Relaxed crystal structures

PbAl2S4 (Cccm), relaxed in r2SCAN:
{"group": "Cccm", "cell": {"a": 5.939, "b": 10.487, "c": 10.517}, "sites": [["Pb", "4a", 0, 0, 0.25], ["Al", "8l", 0.0011, 0.2611, 0], ["S", "8k", 0.25, 0.25, 0.1626], ["S", "8l", 0.233, 0.912, 0]]}

CaLu2S4 (C2/m), relaxed in r2SCAN:
{"group": "I2/m", "cell": {"a": 6.729, "b": 3.892, "c": 13.765, "beta": 107.67}, "sites": [["Ca", "2a", 0, 0, 0], ["Lu", "4i", 0.5024, 0, 0.2432], ["S", "4i", 0.7788, 0, 0.1426], ["S", "4i", 0.2528, 0, 0.3669]]}
